Relaxed structures: bilayer LuCl(OH)2

The layers stand free in vacuum.

One layer alone (2 Cl, 4 H, 2 Lu and 4 O atoms), relaxed in r2SCAN+rVV10:
12
Lattice="3.4779 0 0 0 6.1438 0 0 0 25.92" pbc="T T F"
Cl 0.869 6.008 13.484
H 0.869 3.326 14.155
H 2.608 1.701 14.638
O 0.869 3.607 15.077
Lu 2.608 5.204 15.415
O 2.608 1.381 15.546
O 0.869 5.907 16.681
Lu 0.869 2.084 16.812
O 2.608 3.681 17.149
H 0.869 5.585 17.588
H 2.608 3.963 18.071
Cl 2.608 1.281 18.743
